Relaxed surfaces of Mg3BN3 (P63/mmc)

Miller indices refer to the conventional cell with roughly a = 3.5 Å, c = 16.0 Å. A slab's termination, or an adsorbate's site, needn't be the most stable one. Unless it was free, the lattice is the bulk crystal's, which may come from another functional.

A (10-10) slab (8 B, 24 Mg and 24 N atoms), relaxed in r2SCAN+rVV10:
56
Lattice="3.5271 0 0 0 15.9843 0 0 0 25.52" pbc="T T F"
Mg 0 10.019 7.217
N 0 11.988 7.193
Mg 0 13.958 7.217
N 1.764 9.213 7.986
N 1.764 14.763 7.986
B 1.764 0.136 8.137
B 1.764 7.856 8.137
Mg 1.764 11.988 8.116
N 1.764 1.438 8.374
Mg 1.764 3.996 8.432
N 1.764 6.554 8.374
Mg 0 1.932 9.299
N 0 3.996 9.283
Mg 0 6.06 9.299
Mg 1.764 9.921 10.093
N 1.764 11.988 10.141
Mg 1.764 14.055 10.093
N 0 9.313 11.107
Mg 0 11.988 11.139
N 0 14.664 11.107
B 0 0.015 11.236
B 0 7.977 11.236
Mg 0 3.996 11.341
N 0 1.346 11.368
N 0 6.646 11.368
N 1.764 3.996 12.339
Mg 1.764 1.953 12.363
Mg 1.764 6.039 12.363
Mg 0 9.946 13.157
N 0 11.988 13.181
Mg 0 14.031 13.157
N 1.764 9.339 14.152
Mg 1.764 11.988 14.179
N 1.764 14.638 14.152
B 1.764 8.007 14.284
B 1.764 15.969 14.284
N 1.764 1.321 14.413
Mg 1.764 3.996 14.381
N 1.764 6.672 14.413
Mg 0 1.929 15.427
N 0 3.996 15.379
Mg 0 6.063 15.427
Mg 1.764 9.924 16.221
N 1.764 11.988 16.237
Mg 1.764 14.053 16.221
N 0 9.431 17.146
Mg 0 11.988 17.088
N 0 14.546 17.146
Mg 0 3.996 17.404
B 0 8.128 17.383
B 0 15.849 17.383
N 0 1.221 17.534
N 0 6.771 17.534
Mg 1.764 2.026 18.303
N 1.764 3.996 18.327
Mg 1.764 5.966 18.303

A (11-20) slab (12 B, 36 Mg and 36 N atoms), relaxed in r2SCAN+rVV10:
84
Lattice="6.1091 0 0 0 15.9843 0 0 0 23.1377" pbc="T T F"
N 0.177 1.083 7.25
Mg 1.913 2.04 7.204
N 2.052 3.988 7.158
Mg 0.081 4.332 7.23
N 0.141 6.425 7.224
B 6.084 7.757 7.17
N 5.937 9.075 7.25
Mg 4.201 10.033 7.204
N 4.061 11.98 7.158
Mg 6.032 12.324 7.23
N 5.972 14.417 7.224
B 0.029 15.749 7.17
Mg 2.138 5.948 7.26
Mg 3.975 13.94 7.26
Mg 5.209 1.932 8.768
Mg 0.904 9.924 8.768
B 3.053 0.105 8.864
N 3.126 1.441 8.859
Mg 3.113 3.83 8.903
N 5.125 3.989 8.882
N 3.129 6.759 8.886
B 3.061 8.097 8.864
N 2.988 9.433 8.859
Mg 3.001 11.823 8.903
N 0.988 11.981 8.882
N 2.985 14.751 8.886
Mg 5.116 6.058 8.99
Mg 0.998 14.05 8.99
Mg 2.028 6.025 10.591
Mg 4.085 14.017 10.591
B 6.107 0.126 10.68
N 0.044 1.463 10.686
Mg 2.129 1.952 10.712
Mg 0.034 3.803 10.659
N 2.076 3.989 10.659
N 0.051 6.779 10.683
B 0.007 8.118 10.68
N 6.07 9.456 10.686
Mg 3.984 9.944 10.712
Mg 6.079 11.795 10.659
N 4.038 11.981 10.659
N 6.062 14.771 10.683
N 3.106 1.203 12.402
N 5.13 3.994 12.425
Mg 3.089 4.179 12.426
Mg 5.184 6.031 12.373
N 3.099 6.519 12.399
B 3.052 7.857 12.405
N 3.008 9.195 12.402
N 0.983 11.986 12.425
Mg 3.025 12.171 12.426
Mg 0.93 14.023 12.373
N 3.015 14.511 12.399
B 3.061 15.849 12.405
Mg 5.083 1.957 12.494
Mg 1.031 9.949 12.494
Mg 2.061 1.924 14.094
Mg 4.053 9.916 14.094
N 0.074 1.224 14.199
N 2.071 3.993 14.202
Mg 0.058 4.152 14.181
N 0.071 6.542 14.225
B 6.107 7.878 14.22
N 6.039 9.216 14.199
N 4.043 11.986 14.202
Mg 6.055 12.144 14.181
N 6.042 14.534 14.225
B 0.006 15.87 14.22
Mg 2.155 6.051 14.316
Mg 3.959 14.043 14.316
Mg 5.193 2.035 15.825
N 3.231 6.899 15.835
Mg 0.921 10.027 15.825
N 2.882 14.891 15.835
B 3.03 0.225 15.915
N 3.196 1.557 15.86
Mg 3.136 3.65 15.854
N 5.107 3.995 15.927
Mg 4.967 5.942 15.881
B 3.084 8.217 15.915
N 2.918 9.549 15.86
Mg 2.978 11.642 15.854
N 1.007 11.987 15.927
Mg 1.146 13.934 15.881

A (21-30) slab (18 B, 54 Mg and 54 N atoms), relaxed in r2SCAN+rVV10:
126
Lattice="9.3318 0 0 0 15.9843 0 0 0 24.3258" pbc="T T F"
N 0.705 11.988 7.131
Mg 0.706 10.005 7.209
Mg 0.706 13.971 7.209
B 2.716 0.014 7.543
B 2.716 7.978 7.543
N 2.848 1.35 7.648
Mg 2.803 3.996 7.644
N 2.848 6.643 7.648
N 2.563 9.314 7.565
Mg 2.629 11.988 7.58
N 2.563 14.663 7.565
N 4.749 3.996 8.006
Mg 4.681 2.034 8.076
Mg 4.681 5.958 8.076
Mg 6.674 10.039 8.425
N 6.652 11.988 8.396
Mg 6.674 13.938 8.425
N 8.578 9.236 8.519
N 8.578 14.74 8.519
Mg 8.655 11.988 8.6
B 8.646 0.112 8.655
B 8.646 7.88 8.655
N 8.736 1.417 8.868
Mg 8.735 3.996 8.912
N 8.736 6.575 8.868
Mg 1.41 1.909 9.037
N 1.378 3.996 9.012
Mg 1.41 6.083 9.037
Mg 3.292 9.915 9.404
N 3.326 11.988 9.433
Mg 3.292 14.061 9.404
N 5.301 9.322 9.819
N 5.301 14.654 9.819
B 5.356 0.007 9.86
N 5.416 1.343 9.911
Mg 5.399 3.996 9.936
N 5.416 6.649 9.911
B 5.356 7.985 9.86
Mg 5.282 11.988 9.881
Mg 7.393 1.948 10.336
N 7.369 3.996 10.343
Mg 7.393 6.045 10.336
Mg 9.304 9.921 10.501
N 9.316 11.988 10.527
Mg 9.304 14.055 10.501
B 2.006 0.013 10.998
N 2.055 1.351 11.036
Mg 2.043 3.996 10.983
N 2.055 6.641 11.036
B 2.006 7.98 10.998
N 1.957 9.32 10.969
Mg 1.972 11.988 10.957
N 1.957 14.657 10.969
Mg 4.039 1.954 11.444
N 4.032 3.996 11.437
Mg 4.039 6.038 11.444
Mg 5.956 9.948 11.779
N 5.955 11.988 11.803
Mg 5.956 14.028 11.779
N 7.968 9.326 12.042
N 7.968 14.65 12.042
Mg 7.976 11.988 12.052
B 7.999 0 12.163
B 7.999 7.992 12.163
N 8.029 1.334 12.283
Mg 8.022 3.996 12.274
N 8.029 6.658 12.283
Mg 0.709 1.956 12.547
N 0.71 3.996 12.523
Mg 0.709 6.036 12.547
Mg 2.627 9.947 12.882
N 2.634 11.988 12.889
Mg 2.627 14.03 12.882
B 4.66 8.005 13.327
N 4.61 9.343 13.29
Mg 4.622 11.988 13.343
N 4.61 14.633 13.29
B 4.66 15.972 13.327
N 4.708 1.328 13.356
Mg 4.694 3.996 13.369
N 4.708 6.665 13.356
Mg 6.694 1.929 13.825
N 6.681 3.996 13.799
Mg 6.694 6.063 13.825
Mg 8.604 9.94 13.989
N 8.628 11.988 13.983
Mg 8.604 14.037 13.989
Mg 1.384 3.996 14.445
N 1.25 9.336 14.415
Mg 1.266 11.988 14.389
N 1.25 14.641 14.415
N 1.365 1.33 14.507
N 1.365 6.662 14.507
B 1.309 8 14.465
B 1.309 15.977 14.465
Mg 3.374 1.923 14.922
N 3.34 3.996 14.892
Mg 3.374 6.069 14.922
Mg 5.256 9.902 15.289
N 5.287 11.988 15.314
Mg 5.256 14.075 15.289
Mg 7.263 11.988 15.414
N 7.261 9.41 15.458
N 7.261 14.567 15.458
Mg 7.342 3.996 15.725
B 7.351 8.104 15.671
B 7.351 15.872 15.671
N 7.419 1.244 15.807
N 7.419 6.748 15.807
Mg 9.323 2.046 15.901
N 0.014 3.996 15.93
Mg 9.323 5.946 15.901
Mg 1.985 10.026 16.249
Mg 1.985 13.95 16.249
N 1.917 11.988 16.319
Mg 4.037 3.996 16.746
N 3.818 9.342 16.678
Mg 3.863 11.988 16.682
N 3.818 14.635 16.678
N 4.102 1.322 16.761
N 4.102 6.67 16.761
B 3.949 8.007 16.782
B 3.949 15.97 16.782
Mg 5.959 2.013 17.116
Mg 5.959 5.979 17.116
N 5.96 3.996 17.195

A (20-21) slab (14 B, 42 Mg and 42 N atoms), relaxed in r2SCAN+rVV10 with the first 35 atoms held:
98
Lattice="3.5271 0 0 1.7635 32.1142 0 0 0 25.1568" pbc="T T F"
Mg 3.527 3.397 10.648
Mg 1.764 13.476 10.588
N 3.527 6.041 10.9
B 3.527 7.375 11.028
N 3.527 8.708 11.155
Mg 3.527 11.353 11.408
Mg 1.764 1.274 11.468
N 1.764 3.3 11.661
N 3.527 13.997 11.661
Mg 1.764 25.335 11.721
B 3.527 15.331 11.788
Mg 1.764 5.326 11.855
N 3.527 16.664 11.915
N 1.764 27.361 11.915
Mg 1.764 29.388 12.108
Mg 3.527 19.309 12.168
N 3.527 21.953 12.421
B 3.527 23.287 12.548
N 3.527 24.62 12.676
Mg 3.527 27.265 12.928
Mg 1.764 17.186 12.988
Mg 3.527 9.133 13.241
N 1.764 19.212 13.182
N 3.527 29.909 13.181
B 3.527 31.243 13.308
N 1.764 0.462 13.436
N 3.527 11.159 13.435
Mg 1.764 21.238 13.375
Mg 3.527 13.185 13.629
Mg 1.764 3.106 13.688
N 1.764 5.751 13.941
B 1.764 7.084 14.068
N 1.764 8.418 14.196
Mg 1.764 11.062 14.449
Mg 3.527 0.983 14.508
Mg 3.527 9.763 7.33
N 3.527 11.703 7.453
Mg 3.527 13.663 7.629
Mg 1.764 4.024 7.721
N 1.764 6.148 7.917
B 1.764 7.481 7.903
N 1.764 8.826 7.994
Mg 3.527 1.581 8.386
Mg 1.764 11.714 8.391
N 3.527 3.607 8.544
N 1.764 14.294 8.505
B 1.764 15.647 8.727
Mg 3.527 25.656 8.846
Mg 3.527 5.708 8.885
N 1.764 16.935 9
N 3.527 27.616 8.974
Mg 3.527 29.567 9.094
Mg 1.764 19.734 9.289
N 1.764 22.098 9.452
B 1.764 23.423 9.456
N 1.764 24.784 9.541
Mg 3.527 17.443 9.921
Mg 1.764 27.565 9.905
N 1.764 30.241 10.042
N 3.527 19.517 10.111
Mg 1.764 9.412 10.182
B 1.764 31.574 10.189
N 3.527 0.794 10.348
N 1.764 11.429 10.394
Mg 3.527 21.572 10.368
N 3.527 3.014 14.659
N 1.764 13.808 14.67
Mg 3.527 25.009 14.739
Mg 3.527 5.058 14.928
B 1.764 15.149 14.856
N 1.764 16.485 14.99
N 3.527 27.051 14.956
Mg 1.764 18.75 15.178
Mg 3.527 29.085 15.19
N 1.764 21.857 15.487
B 1.764 23.206 15.623
N 1.764 24.534 15.659
Mg 1.764 26.834 15.804
N 3.527 18.956 16.086
Mg 3.527 20.914 16.121
N 1.764 29.542 16.099
Mg 1.764 8.814 16.325
Mg 3.527 16.909 16.323
B 1.764 30.84 16.33
N 3.527 0.079 16.502
N 1.764 10.847 16.46
Mg 1.764 12.955 16.631
Mg 3.527 2.845 16.696
N 3.527 5.401 17.082
B 3.527 6.772 17.111
N 3.527 8.082 17.066
Mg 1.764 0.754 17.37
Mg 3.527 10.986 17.363
N 1.764 2.689 17.613
N 3.527 13.016 17.722
Mg 1.764 4.633 17.835
N 3.527 15.667 17.844
B 3.527 14.348 17.889
